Relaxed structures: amorphous SiO2/HfO2 with an oxide layer of 50% Pr and 50% Sr

Each slab has the added oxide between SiO2 below and HfO2 above. Learned potentials melted, quenched and relaxed it. DFT then relaxed only its middle, for up to 12 steps.

A slab (Hf24O106Pr4Si24Sr4), relaxed in r2SCAN:
162
Lattice="10.5 0 0 0 10.5 0 0 0 29" pbc="T T F"
O 6.786 10.088 5.145
O 4.285 0.281 5.338
O 1.712 0.873 5.274
O 9.535 0.22 5.35
O 4.627 8.132 5.404
O 7.779 2.079 5.705
O 3.583 2.873 5.697
O 4.343 5.45 5.652
O 2.183 6.984 5.72
Si 5.308 9.598 5.756
Si 8.001 0.454 5.883
Si 3.167 1.306 5.906
O 9.868 6.897 6.029
Si 0.483 0.132 6.085
Si 3.774 6.914 6.116
O 8.024 4.979 6.296
O 0.832 9.074 6.359
Si 4.42 4.039 6.48
Si 0.841 7.464 6.508
Si 7.532 3.424 6.628
O 5.934 3.531 6.687
Si 8.569 6.41 6.919
O 7.524 7.674 7.161
O 5.565 9.463 7.353
O 7.997 10.326 7.412
O 0.487 0.898 7.532
O 3.092 1.121 7.511
O 3.866 6.94 7.761
Si 7.041 9.083 7.914
O 8.294 2.97 7.98
O 3.903 4.361 7.994
O 1.005 6.893 8.032
O 9.058 6.115 8.429
Si 1.804 0.98 8.477
Si 3.947 5.738 8.867
Si 10.257 7.047 9.053
O 2.134 10.01 9.15
O 9.676 8.475 9.351
Si 7.994 3.12 9.533
O 6.832 8.854 9.491
O 5.307 6.005 9.74
O 1.689 1.964 9.768
O 7.293 4.484 9.969
O 2.769 5.672 9.979
O 7.007 1.931 10.067
O 9.418 2.826 10.237
O 0.29 6.33 10.406
Si 2.842 9.514 10.534
O 4.477 9.609 10.611
Si 5.984 4.998 10.837
O 2.306 8.059 10.869
Si 6.024 9.099 10.89
Sr 9.8 10.114 10.929
O 4.856 3.846 11.046
Si 1.817 6.489 11.03
Si 1.84 1.679 11.382
O 6.986 10.305 11.526
O 2.133 0.086 11.591
Si 6.948 1.386 11.583
Sr 8.603 6.701 11.644
Si 9.557 2.924 11.858
O 6.228 7.988 11.99
O 0.406 2 12.1
O 2.995 2.478 12.108
O 5.58 1.742 12.349
Si 4.501 2.994 12.342
O 6.537 5.391 12.275
O 8.31 1.874 12.395
O 9.296 4.356 12.397
O 1.668 6.126 12.554
O 9.815 8.666 12.605
O 4.655 3.498 13.841
Pr 0.467 7.466 14.114
O 8.638 6.619 14.233
Pr 7.681 4.466 14.393
Pr 6.592 7.943 14.402
O 3.296 7.09 14.605
O 9.783 3.445 14.912
Sr 4.995 1.088 15.018
Sr 9.01 1.005 15.22
O 4.518 9.304 15.155
Pr 3.853 5.008 15.35
O 1.8 9.211 15.443
O 6.98 2.469 15.518
O 1.217 5.522 15.487
O 6.139 5.954 15.508
Si 3.247 8.417 15.493
O 7.246 9.811 15.519
O 1.777 2.934 15.633
Si 0.573 4.026 15.616
O 3.028 7.871 17.128
O 0.329 0.796 17.195
O 5.42 4.246 17.245
O 5.602 0.85 17.312
O 0.252 4.205 17.272
O 8.022 4.408 17.291
O 8.108 7.737 17.316
O 0.408 7.783 17.32
O 5.643 7.9 17.332
O 2.876 0.81 17.374
O 8.149 0.909 17.454
Hf 6.785 2.61 17.538
O 2.807 4.43 17.482
Hf 6.836 9.607 17.532
Hf 6.706 6.106 17.561
Hf 1.502 9.604 17.575
Hf 1.603 2.429 17.674
Hf 1.434 6.064 17.727
Hf 9.387 7.806 18.841
Hf 4.25 0.824 18.89
Hf 9.474 0.816 18.913
Hf 4.22 4.287 18.921
Hf 9.309 4.283 18.874
Hf 4.247 7.889 18.874
O 5.278 6.071 19.043
O 0.057 9.567 19.038
O 0.08 2.549 19.082
O 5.332 2.575 19.123
O 0.007 5.989 19.09
O 5.333 9.611 19.124
O 2.758 9.505 19.25
O 2.807 2.575 19.326
O 8.025 2.649 19.309
O 7.999 6.058 19.315
O 2.724 6.254 19.294
O 8.048 9.544 19.274
O 3.908 0.837 20.99
O 9.157 0.835 20.988
O 3.908 4.34 20.991
O 9.159 4.336 20.987
O 3.909 7.839 20.99
O 9.158 7.835 20.988
O 1.38 0.838 21.186
O 6.629 0.836 21.183
O 1.38 4.336 21.186
O 6.631 4.336 21.185
O 1.38 7.838 21.185
O 6.629 7.836 21.183
Hf 2.492 2.587 21.474
Hf 7.742 2.586 21.47
Hf 2.493 6.089 21.474
Hf 7.744 6.086 21.47
Hf 2.494 9.588 21.473
Hf 7.742 9.587 21.471
Hf 5.157 0.835 22.575
Hf 10.407 0.835 22.574
Hf 5.157 4.336 22.575
Hf 10.405 4.336 22.574
Hf 5.156 7.835 22.574
Hf 10.405 7.835 22.573
O 3.859 2.589 22.948
O 9.108 2.589 22.945
O 3.859 6.093 22.95
O 9.109 6.088 22.946
O 3.86 9.589 22.949
O 9.109 9.587 22.945
O 1.051 2.585 22.998
O 6.301 2.586 22.996
O 1.05 6.086 22.996
O 6.301 6.085 22.996
O 1.051 9.586 22.998
O 6.302 9.585 22.994

A slab (Hf24O106Pr4Si24Sr4), relaxed in r2SCAN:
162
Lattice="10.5 0 0 0 10.5 0 0 0 29" pbc="T T F"
O 10.209 9.089 5.246
O 7.659 10.104 5.236
O 9.969 1.146 5.333
O 5.078 9.391 5.311
O 5.818 1.536 5.351
O 4.571 6.675 5.427
O 2.568 8.235 5.446
O 1.618 2.688 5.596
Si 6.171 0 5.812
O 4.926 4.071 5.798
O 2.42 5.132 5.838
Si 9.177 10.267 5.766
Si 4.148 8.184 5.9
O 7.561 3.459 5.986
Si 1.2 8.951 5.96
O 1.77 10.483 5.972
Si 0.911 1.338 6.102
Si 6.017 2.934 6.19
Si 4.015 5.354 6.215
Si 1.333 4.062 6.431
O 10.188 4.301 6.438
Si 8.727 3.839 7.075
O 0.701 8.116 7.264
O 6.209 0.022 7.442
O 9.097 10.41 7.406
O 4.386 8.223 7.523
O 0.667 1.459 7.702
O 5.759 2.565 7.761
O 4.184 5.686 7.824
O 8.077 5.046 7.936
O 8.884 2.545 8.048
O 1.819 3.884 7.952
Si 9.695 1.157 8.292
Si 5.887 1.155 8.552
Si 4.749 7.035 8.583
O 6.361 6.863 8.793
Si 0.97 7.788 8.799
O 0.926 6.178 9
Si 7.261 5.572 9.265
O 4.598 1.159 9.449
Si 1.29 4.609 9.377
O 7.241 1.059 9.454
O 2.213 8.567 9.5
O 10.216 8.473 9.645
O 9.995 0.677 9.783
Pr 4.343 3.351 10.043
O 10.483 3.75 9.962
O 6.243 4.575 9.969
O 4.146 7.107 10.081
O 8.322 6.037 10.41
O 2.431 4.548 10.463
Si 9.94 9.745 10.567
Si 3.258 8.355 10.737
O 4.329 9.553 10.89
Si 7.663 0.885 10.981
O 8.39 9.887 11.134
O 8.451 2.292 11.349
Si 9.87 3.177 11.364
O 0.416 9.965 11.845
O 6.354 0.746 11.928
Si 8.669 5.924 11.998
O 0.42 2.2 12.148
O 4.76 3.518 12.232
O 2.707 7.857 12.163
Si 5.12 10.137 12.198
O 9.496 4.492 12.259
Sr 4.866 5.915 12.266
O 9.618 7.19 12.346
Si 0.185 0.731 12.932
O 5.81 8.863 12.949
O 7.373 5.85 12.982
O 4.093 0.283 13.231
O 9.198 0.571 13.499
Sr 6.824 3.18 13.505
Pr 1.095 6.981 13.616
Pr 8.133 8.869 13.609
Sr 3.002 2.505 13.718
O 2.582 5.347 13.71
O 1.254 0.643 14.1
O 5.371 5.773 14.704
O 5.14 2.559 15.046
O 8.934 7.112 14.977
Pr 4.214 9.129 14.951
Hf 3.574 5.519 15.442
Hf 7.295 6.133 15.424
O 6.449 8.241 15.525
O 2.663 7.372 15.641
O 7.996 4.264 15.691
O 8.386 9.94 15.753
O 3.361 0.635 15.928
O 5.839 0.192 16.037
O 2.812 3.802 16.031
Sr 10.401 0.549 16.09
Si 4.784 1.483 16.127
Si 6.998 9.539 16.407
O 6.799 5.72 17.488
O 4.005 5.767 17.505
O 4.317 2.039 17.618
O 4.025 9.103 17.58
O 6.919 2.278 17.666
Hf 7.822 3.962 17.706
O 1.407 9.262 17.696
O 1.573 2.072 17.78
O 1.509 5.679 17.807
O 6.966 9.185 17.93
Hf 2.801 3.92 18.041
Hf 2.78 7.461 17.992
Hf 2.89 0.336 18.068
O 9.771 0.472 18.646
O 9.65 3.911 18.629
O 9.665 7.417 18.896
Hf 5.523 5.785 19.192
Hf 0.089 9.166 19.25
Hf 0.252 2.111 19.288
Hf 5.674 2.091 19.264
O 4.356 3.945 19.3
Hf 0.178 5.763 19.261
Hf 5.553 9.136 19.295
O 4.22 7.402 19.402
O 4.286 0.385 19.453
O 6.88 4.015 19.65
O 1.504 3.891 19.727
O 1.555 7.481 19.704
O 1.561 0.422 19.761
O 6.749 0.455 19.828
O 6.684 7.387 19.813
O 0.369 2.185 21.372
O 5.62 2.187 21.376
O 0.374 5.688 21.375
O 5.622 5.685 21.375
O 0.372 9.189 21.375
O 5.622 9.188 21.377
O 2.897 2.187 21.574
O 8.148 2.186 21.572
O 2.901 5.685 21.573
O 8.15 5.686 21.57
O 2.9 9.187 21.573
O 8.149 9.186 21.579
Hf 1.787 0.435 21.858
Hf 7.037 0.436 21.862
Hf 1.787 3.936 21.859
Hf 7.036 3.936 21.859
Hf 1.789 7.436 21.859
Hf 7.038 7.436 21.861
Hf 4.372 2.186 22.963
Hf 9.624 2.185 22.96
Hf 4.375 5.684 22.962
Hf 9.623 5.685 22.96
Hf 4.374 9.186 22.962
Hf 9.627 9.185 22.963
O 0.422 0.437 23.332
O 5.67 0.438 23.334
O 0.419 3.936 23.33
O 5.67 3.935 23.332
O 0.421 7.437 23.331
O 5.671 7.434 23.333
O 3.229 0.436 23.385
O 8.48 0.438 23.387
O 3.228 3.937 23.388
O 8.478 3.936 23.383
O 3.23 7.437 23.384
O 8.48 7.433 23.387

A slab (Hf24O106Pr4Si24Sr4), relaxed in r2SCAN:
162
Lattice="10.5 0 0 0 10.5 0 0 0 30" pbc="T T F"
O 7.376 3.233 5.334
O 6.539 0.26 5.742
Si 7.037 1.801 6.119
O 9.09 5.178 6.234
O 6.461 5.6 6.288
Si 7.638 4.477 6.375
O 8.537 1.467 6.647
O 4.227 7.091 6.748
O 10.352 9.984 6.704
O 6.605 8.215 6.807
O 0.634 2.072 6.928
O 5.668 2.308 6.859
O 10.481 7.232 6.963
Si 6.073 9.755 6.959
Si 5.798 6.813 7.117
O 4.453 9.65 7.096
Si 9.944 0.983 7.234
O 2.06 8.692 7.229
O 3.15 3.108 7.324
O 0.946 4.693 7.336
Si 10.15 5.696 7.36
Si 0.469 8.68 7.48
Si 3.575 8.362 7.566
Si 1.544 3.213 7.665
O 7.687 3.846 7.873
Si 4.573 2.698 7.985
O 6.627 10.364 8.375
O 5.784 6.479 8.725
O 9.738 0.863 8.834
O 4.537 1.378 8.941
O 5.279 3.87 8.9
O 9.519 5.755 8.853
O 0.088 8.867 9.062
O 3.736 7.984 9.155
O 1.504 2.949 9.253
Si 6.876 3.673 9.258
Si 5.978 0.838 9.506
O 6.961 2.122 9.776
Si 10.448 10.305 9.825
Si 4.679 6.846 9.875
O 1.406 0.416 10.236
O 7.583 4.655 10.33
Si 8.938 5.578 10.339
O 3.863 5.656 10.53
Si 1.674 2.017 10.582
O 5.728 0.069 10.889
O 5.603 7.568 11.011
O 8.584 6.97 11.123
O 9.477 10.183 11.096
O 10.079 4.909 11.275
O 3.03 2.294 11.352
O 0.454 2.346 11.632
Pr 3.512 4.338 12.339
Si 5.89 0.092 12.488
Si 5.529 7.58 12.605
Si 9.031 10.252 12.628
Si 8.526 7.258 12.722
O 7.506 0.304 12.807
Si 10.415 4.998 12.856
O 9.12 8.707 13.124
O 5.361 9.152 13.06
Si 0.275 2.239 13.244
O 1.462 5.298 13.158
O 4.383 6.692 13.237
O 6.998 7.169 13.259
O 5.146 1.166 13.388
O 9.935 0.817 13.476
O 9.429 6.146 13.509
O 9.909 3.611 13.626
Sr 2.746 0.172 13.781
O 1.623 2.298 14.076
O 1.211 8.767 14.536
O 4.19 4.242 14.615
Pr 2.583 7.016 14.759
O 6.911 3.848 14.903
Pr 7.06 1.304 15.186
O 8.011 9.77 15.5
Si 5.501 4.216 15.588
O 3.838 8.826 15.698
Sr 6.429 8.103 15.938
Sr 8.956 4.378 15.959
Pr 10.041 8.909 16.077
O 2.563 0.722 16.246
Sr 2.608 3.308 16.227
O 8.984 1.881 16.345
O 5.486 5.665 16.406
O 5.22 2.914 16.589
O 1.926 5.925 16.588
O 8.682 6.939 16.606
Si 3.688 10.114 16.645
O 5.21 0.206 16.708
O 0.439 2.461 18.143
O 7.313 2.689 18.127
Hf 9.016 1.397 18.249
Hf 5.631 1.614 18.204
O 0.251 7.686 18.197
O 3.147 9.839 18.175
O 0.061 10.346 18.184
O 7.274 0.185 18.346
O 3.593 4.765 18.345
O 0.007 5.103 18.34
O 3.59 2.027 18.449
O 7.306 5.221 18.379
Hf 5.35 6.038 18.428
Hf 1.883 6.302 18.549
Hf 8.964 6.466 18.532
Hf 1.829 1.069 18.643
O 6.44 7.804 18.583
O 3.786 7.308 18.73
Hf 0.077 9.011 19.824
Hf 7.18 9.287 19.789
O 9.003 2.619 19.933
Hf 3.626 3.554 19.922
Hf 0.2 3.743 19.863
Hf 7.293 3.826 19.866
O 8.81 7.941 19.876
Hf 3.464 8.898 19.92
O 5.516 2.626 19.983
O 1.767 7.811 20.136
O 1.863 2.496 20.189
O 5.294 10.035 20.227
O 1.885 5.068 20.275
O 5.427 5.16 20.283
O 1.862 10.339 20.291
O 8.954 10.394 20.322
O 8.934 5.143 20.368
O 0.146 3.942 21.983
O 3.64 3.943 21.982
O 7.143 3.947 21.977
O 0.14 9.193 21.98
O 3.649 9.194 21.978
O 7.139 9.195 21.981
O 0.142 1.218 22.18
O 3.645 1.218 22.174
O 7.143 1.223 22.165
O 0.145 6.468 22.176
O 3.643 6.47 22.172
O 7.142 6.471 22.173
Hf 1.892 0.105 22.463
Hf 5.395 0.103 22.463
Hf 8.89 0.105 22.464
Hf 1.893 5.353 22.468
Hf 5.392 5.355 22.463
Hf 8.892 5.356 22.463
Hf 0.142 2.691 23.568
Hf 3.644 2.688 23.565
Hf 7.142 2.689 23.559
Hf 0.143 7.939 23.563
Hf 3.644 7.939 23.563
Hf 7.142 7.94 23.564
O 1.892 3.981 23.942
O 5.391 3.98 23.933
O 8.891 3.983 23.935
O 1.893 9.232 23.932
O 5.392 9.231 23.939
O 8.887 9.232 23.936
O 1.894 1.54 23.991
O 5.397 1.538 23.988
O 8.888 1.541 23.991
O 1.894 6.791 23.991
O 5.391 6.789 23.99
O 8.892 6.791 23.989

A slab (Hf24O106Pr4Si24Sr4), relaxed in r2SCAN:
162
Lattice="10.5 0 0 0 10.5 0 0 0 30" pbc="T T F"
O 6.931 1.698 5.468
O 6.355 4.455 5.697
O 7.755 9.486 5.692
O 8.863 3.273 5.817
O 6.727 7.056 5.967
Si 7.271 3.165 6.112
O 9.401 7.14 6.055
Si 6.895 0.259 6.269
O 0.881 2.665 6.305
O 5.298 10.439 6.271
O 4.234 6.1 6.382
Si 8.002 7.991 6.353
Si 5.842 5.8 6.512
O 1.516 6.285 6.52
O 3.029 1.208 6.889
O 3.01 3.944 6.912
Si 10.006 3.238 6.954
Si 2.876 5.554 7.105
Si 10.464 6.344 7.061
Si 2.219 2.569 7.223
O 10.113 4.796 7.4
Si 4.367 0.51 7.475
O 7.133 3.147 7.724
O 7.339 0.576 7.828
O 8.03 8.326 7.938
O 6.109 5.636 8.1
O 9.803 2.257 8.272
O 5.075 1.674 8.377
O 4.183 9.731 8.437
O 10.271 7.116 8.485
Si 6.678 1.872 8.595
O 2.779 5.827 8.705
O 1.797 2.549 8.803
Si 8.895 7.682 9.143
O 0.449 0.183 9.428
Si 0.488 1.803 9.354
Si 6.324 6.42 9.479
O 5.652 7.853 9.486
O 7.949 6.54 9.839
Si 4.822 9.231 9.871
O 7.075 2.174 10.12
Si 1.946 5.8 10.14
O 0.705 4.729 10.244
O 9.219 8.752 10.271
O 5.645 10.335 10.614
O 5.81 5.459 10.671
O 1.25 7.154 10.713
Si 10.109 10.042 10.677
O 0.639 2.266 10.927
O 3.623 8.664 10.866
O 9.068 0.704 11.069
O 3.12 5.351 11.164
Si 8.155 1.999 11.301
O 8.98 3.443 11.335
Si 0.153 3.727 11.432
Si 4.6 5.526 11.758
O 0.619 9.487 11.801
Si 0.936 7.916 12.134
Sr 8.489 5.744 12.379
Si 3.785 8.268 12.443
O 4.767 6.942 12.531
Sr 4.92 1.055 12.562
O 7.403 1.754 12.706
O 4.915 4.277 12.7
O 0.346 4.385 12.857
O 2.313 7.766 12.995
O 10.292 7.266 13.059
O 4.318 9.408 13.377
O 8.865 10.317 14.049
Si 7.812 0.983 14.17
Si 4.549 4.082 14.302
O 4.226 2.522 14.432
O 6.373 0.438 14.691
O 8.594 5.8 14.721
O 3.463 5.165 14.834
Pr 1.062 5.707 14.853
O 8.153 2.285 15.111
O 5.991 4.308 15.097
Pr 8.969 8.338 15.281
Sr 4.964 9.088 15.652
Hf 8.468 4.143 15.776
O 10.36 4.207 16.23
Pr 5.634 2.056 16.288
O 0.432 7.525 16.272
O 6.989 7.862 16.51
O 3.79 0.501 16.573
Pr 5.255 5.646 16.928
O 1.064 10.342 16.856
O 3.964 7.496 17.141
O 4.199 3.572 17.296
Si 2.481 0.292 17.446
O 7.36 3.949 17.442
O 9.062 9.362 17.422
Hf 0.471 8.633 17.998
Sr 0.559 3.201 18.393
Hf 7.526 8.455 18.409
O 2.386 1.519 18.608
O 2.612 9.604 18.584
O 5.613 9.454 18.654
O 5.791 1.69 18.813
O 9.222 7.32 18.821
O 5.936 6.895 18.862
O 9.036 2.014 18.983
O 1.96 7.263 18.953
Hf 4.014 8.122 19.035
Hf 3.954 2.958 19.159
Hf 7.345 3.063 19.342
O 2.628 4.276 19.581
O 5.468 4.139 19.719
O 0.344 9.907 19.811
O 0.185 4.931 19.916
O 7.698 9.899 20.015
Hf 5.765 0.244 20.317
O 7.805 4.729 20.321
Hf 9.32 0.639 20.416
Hf 1.917 5.941 20.407
Hf 2.212 0.327 20.459
Hf 9.277 6.19 20.462
Hf 5.982 5.865 20.552
O 4.007 6.777 20.739
O 3.986 9.665 20.655
O 3.904 1.718 20.856
O 0.595 1.672 20.956
O 7.37 1.781 20.973
O 7.461 7.191 21.001
O 0.426 7.201 21.081
O 2.221 0.613 22.6
O 5.724 0.614 22.599
O 9.219 0.608 22.597
O 2.215 5.862 22.598
O 5.722 5.865 22.595
O 9.225 5.858 22.596
O 2.222 3.139 22.788
O 5.721 3.14 22.786
O 9.221 3.134 22.792
O 2.221 8.389 22.789
O 5.721 8.391 22.787
O 9.223 8.385 22.789
Hf 0.471 2.02 23.081
Hf 3.971 2.023 23.081
Hf 7.47 2.021 23.082
Hf 0.471 7.269 23.082
Hf 3.97 7.274 23.078
Hf 7.47 7.272 23.077
Hf 2.221 4.606 24.18
Hf 5.721 4.607 24.177
Hf 9.221 4.606 24.18
Hf 2.221 9.856 24.181
Hf 5.722 9.857 24.18
Hf 9.221 9.854 24.18
O 3.969 5.898 24.548
O 7.471 5.899 24.548
O 0.469 0.646 24.552
O 3.971 0.648 24.552
O 7.472 0.648 24.556
O 0.472 3.455 24.607
O 3.972 3.457 24.606
O 7.468 3.458 24.607
O 0.468 5.896 24.557
O 0.472 8.705 24.608
O 3.972 8.706 24.608
O 7.47 8.706 24.603

A slab (Hf24O106Pr4Si24Sr4), relaxed in r2SCAN:
162
Lattice="10.5 0 0 0 10.5 0 0 0 30" pbc="T T F"
O 0.493 5.216 5.473
O 2.573 7.153 5.661
O 10.473 7.84 5.916
O 10.097 2.412 6.077
Si 1.056 6.641 6.098
O 5.292 7.533 6.181
O 3.752 9.564 6.213
O 7.954 8.522 6.326
Si 0.107 3.94 6.465
O 7.368 5.939 6.541
Si 3.743 7.962 6.513
O 5.491 1.182 6.679
Si 6.806 7.455 6.796
O 10.063 10.273 6.803
Si 9.496 8.738 6.868
O 2.925 1.389 6.952
Si 4.159 0.345 7.105
O 8.011 1.134 7.213
Si 9.605 1.288 7.185
O 1.523 3.655 7.169
O 6.892 3.44 7.333
O 9.396 4.462 7.403
Si 6.64 1.864 7.61
Si 7.82 4.749 7.566
O 1.114 6.364 7.691
Si 2.595 2.684 7.843
O 3.295 7.754 8.077
O 3.906 3.559 8.162
O 6.683 7.696 8.408
O 9.544 8.254 8.429
O 5.128 5.672 8.63
O 4.412 10.347 8.641
O 10.08 1.79 8.679
Si 2.109 6.927 8.822
O 7.615 5.301 9.085
O 6.284 1.548 9.176
O 2.072 2.208 9.279
Si 4.027 4.717 9.283
Si 6.416 6.373 9.293
O 2.712 5.619 9.579
O 1.303 7.877 9.842
Si 5.312 0.421 9.874
Si 0.565 2.227 9.859
Si 10.145 7.804 9.874
O 9.853 6.221 10.133
O 0.246 3.714 10.345
O 6.222 9.692 10.479
O 4.546 4.124 10.685
O 6.255 6.942 10.788
O 0.367 1.071 10.994
O 9.571 8.734 11.005
O 4.524 1.04 11.147
Si 10.34 5.071 11.145
Si 5.768 8.358 11.484
O 4.218 8.327 11.765
O 7.956 2.081 11.852
Pr 8.294 10.269 11.897
O 9.145 4.548 12.146
O 0.983 5.592 12.131
Si 4.982 4.314 12.234
O 6.594 4.4 12.362
Si 1.03 0.9 12.474
O 2.373 1.81 12.508
Si 7.931 3.529 12.496
Si 3.983 1.475 12.632
O 6.754 8.734 12.718
O 4.612 2.93 13.04
O 4.235 5.462 13.035
Pr 2.61 7.139 12.965
O 1.149 9.958 13.079
O 10.472 1.819 13.402
O 4.223 0.522 13.876
O 8.287 3.202 14.141
Sr 0.448 4.335 14.135
O 8.368 0.445 14.427
Si 9.183 1.845 14.382
O 3.524 8.256 14.821
Sr 5.799 9.476 14.794
O 2 5.826 15.009
Sr 3.98 4.363 15.322
Sr 2.192 10.261 15.277
O 9.742 2.104 15.889
O 9.656 5.12 15.971
O 6.666 4.893 16.308
O 10.415 9.601 16.31
Si 3.681 7.828 16.393
O 4.419 6.367 16.492
Hf 8.77 0.168 16.566
O 1.838 3.38 16.584
Hf 8.348 3.877 16.689
O 4.587 9.104 16.899
O 7.296 9.462 16.903
O 7.45 1.963 17.131
Pr 1.041 5.783 17.147
O 2.171 7.987 17.075
O 1.925 0.467 17.752
Hf 0.989 2.285 17.918
Hf 5.908 5.708 17.973
O 9.944 3.668 18.216
Hf 0.776 9.218 18.197
O 9.842 0.553 18.313
O 4.788 3.938 18.267
O 10.17 7.534 18.337
O 5.424 0.547 18.528
Hf 6.021 9.031 18.512
O 4.809 7.368 18.604
Hf 6.165 2.369 18.72
O 7.429 4.279 18.675
O 7.287 7.077 18.696
O 2.228 2.678 19.399
O 2.457 5.711 19.366
O 2.224 8.882 19.621
Pr 3.412 0.469 19.732
O 7.654 9.421 19.742
Hf 8.882 7.56 19.837
O 7.621 2.089 20.047
Hf 8.962 3.811 19.984
Hf 3.579 4.095 19.966
Hf 3.494 7.384 20.038
Hf 8.874 0.466 20.09
O 4.838 2.409 20.42
O 9.629 5.699 20.403
O 4.845 9.106 20.419
O 10.128 9.266 20.383
O 10.135 2.189 20.496
O 4.845 5.657 20.508
O 3.635 0.465 22.111
O 8.886 0.462 22.107
O 3.635 3.969 22.113
O 8.887 3.964 22.103
O 3.635 7.465 22.114
O 8.884 7.463 22.104
O 0.915 0.462 22.311
O 6.165 0.461 22.297
O 0.916 3.961 22.307
O 6.165 3.962 22.298
O 0.915 7.463 22.309
O 6.162 7.46 22.305
Hf 5.05 2.211 22.588
Hf 10.302 2.211 22.592
Hf 5.048 5.709 22.596
Hf 10.303 5.712 22.589
Hf 5.05 9.212 22.591
Hf 10.302 9.211 22.592
Hf 2.389 0.462 23.699
Hf 7.636 0.459 23.689
Hf 2.388 3.961 23.7
Hf 7.638 3.959 23.688
Hf 2.388 7.462 23.701
Hf 7.639 7.458 23.69
O 1.243 2.212 24.124
O 3.685 2.215 24.065
O 6.492 2.209 24.112
O 8.933 2.214 24.063
O 1.242 5.712 24.12
O 3.685 5.712 24.075
O 6.493 5.707 24.118
O 8.934 5.709 24.06
O 1.244 9.212 24.123
O 3.687 9.214 24.069
O 6.493 9.213 24.113
O 8.934 9.208 24.063

A slab (Hf24O106Pr4Si24Sr4), relaxed in r2SCAN:
162
Lattice="10.5 0 0 0 10.5 0 0 0 29" pbc="T T F"
O 1.396 0.926 5.097
O 4.021 1.155 5.138
O 2.792 8.955 5.144
O 6.609 2.054 5.292
O 0.823 3.657 5.402
O 9.337 1.757 5.544
Si 2.76 0.124 5.557
O 4.261 6.503 5.594
O 4.731 3.863 5.667
Si 0.438 2.083 5.787
Si 5.057 2.26 5.825
O 1.676 6.366 5.991
Si 2.963 7.455 5.974
O 9.622 5.495 6.203
Si 7.914 2.068 6.297
Si 0.707 5.04 6.341
Si 5.08 5.308 6.392
O 6.716 5.609 6.405
O 8.079 3.522 7.001
Si 8.201 5.135 6.974
O 2.84 0.066 7.176
O 0.707 1.94 7.369
O 5.08 1.998 7.438
O 7.493 1.018 7.488
O 3.342 8.028 7.452
O 5.368 9.921 7.751
O 1.086 4.467 7.853
O 4.499 5.243 7.921
Si 3.788 9.513 7.945
Si 6.01 0.874 8.167
O 8.447 5.785 8.431
Si 0.792 3.009 8.572
O 6.3 7.083 9.097
O 8.739 8.444 9.144
O 2.037 2.065 9.274
Si 5.08 5.974 9.318
Si 7.914 7.021 9.359
O 3.231 9.947 9.415
O 0.517 10.119 9.428
O 10.192 3.031 9.741
Si 1.938 0.413 9.803
O 6.022 1.147 9.758
O 3.795 6.729 10.009
Si 9.978 9.041 10.101
O 5.596 4.797 10.263
Sr 3.948 2.979 10.645
O 0.227 7.728 10.673
O 0.147 5.288 10.763
O 8.287 6.557 10.89
Si 10.217 3.797 11.214
O 2.133 0.667 11.338
Si 6.583 1.29 11.317
O 8.204 1.343 11.355
Si 9.901 6.54 11.462
O 9.348 9.628 11.483
Si 3.576 6.692 11.624
O 5.968 2.631 11.902
O 2.999 5.179 11.946
O 8.869 3.794 12.02
O 1.023 3.333 12.106
O 6.1 10.482 12.142
O 5.105 6.835 12.207
Pr 6.853 4.76 12.316
O 2.704 7.842 12.336
Si 9.091 0.461 12.362
Si 2.193 4.154 12.989
O 9.788 6.51 13.032
O 10.426 0.92 13.099
O 3.196 2.855 13.064
Hf 1.977 1.201 13.292
O 6.672 8.386 13.644
O 3.286 10.185 13.613
Si 6.584 10.027 13.652
O 8.199 10.476 13.654
Si 5.535 7.237 13.768
Si 2.871 8.621 13.814
Sr 9.779 8.53 14.18
O 1.738 4.79 14.339
O 6.061 5.844 14.316
O 4.171 7.792 14.481
O 1.575 8.583 14.716
O 5.895 0.11 14.906
O 1.817 1.436 15.211
Sr 10.013 1.258 15.932
Pr 10.372 5.484 15.869
Pr 4.048 0.92 15.995
Sr 3.803 5.36 15.994
O 9.222 7.651 16.207
O 5.001 2.954 16.286
O 9.233 3.452 16.329
O 1.703 6.345 16.664
O 10.385 9.906 17.744
Pr 1.879 8.273 17.798
O 4.167 7.014 17.859
O 3.949 9.732 17.889
O 7.28 1.94 17.98
Hf 8.828 8.533 17.964
O 7.069 9.721 18.012
O 3.382 1.789 18.058
O 0.234 1.972 18.088
O 7.077 4.447 18.097
Hf 5.483 3.092 18.206
O 3.605 4.332 18.175
O 0.288 4.496 18.159
Hf 8.873 3.258 18.297
O 7.287 7.221 18.438
Hf 1.896 3.068 18.631
Hf 5.516 8.362 18.58
O 10.098 7.307 18.829
Hf 3.595 0.448 19.611
Hf 0.122 0.486 19.586
Hf 7.218 0.593 19.561
O 5.385 1.615 19.643
Hf 3.73 5.806 19.593
Hf 7.012 5.676 19.679
Hf 0.357 5.767 19.71
O 2.056 6.879 19.659
O 8.939 1.757 19.833
O 1.877 9.694 19.941
O 8.898 4.695 20.004
O 8.896 9.665 20.008
O 1.868 1.697 20.053
O 5.412 4.385 20.052
O 5.384 6.955 20.071
O 5.37 9.649 20.126
O 1.962 4.4 20.164
O 0.155 0.322 21.755
O 3.665 0.322 21.757
O 7.155 0.323 21.758
O 0.159 5.573 21.754
O 3.663 5.571 21.756
O 7.157 5.573 21.756
O 0.159 3.042 21.944
O 3.661 3.041 21.946
O 7.163 3.042 21.948
O 0.155 8.293 21.958
O 3.659 8.293 21.955
O 7.153 8.291 21.956
Hf 1.911 4.156 22.233
Hf 5.412 4.159 22.233
Hf 8.911 4.157 22.234
Hf 1.907 9.404 22.239
Hf 5.407 9.409 22.244
Hf 8.904 9.405 22.241
Hf 0.157 1.569 23.338
Hf 3.659 1.57 23.339
Hf 7.159 1.571 23.341
Hf 0.156 6.816 23.344
Hf 3.657 6.817 23.344
Hf 7.154 6.816 23.345
O 1.907 0.27 23.711
O 5.408 0.274 23.72
O 8.905 0.271 23.714
O 1.907 5.517 23.71
O 5.408 5.519 23.714
O 8.908 5.519 23.712
O 1.908 2.712 23.757
O 5.41 2.717 23.759
O 8.912 2.715 23.763
O 1.907 7.96 23.767
O 5.404 7.963 23.773
O 8.903 7.961 23.768
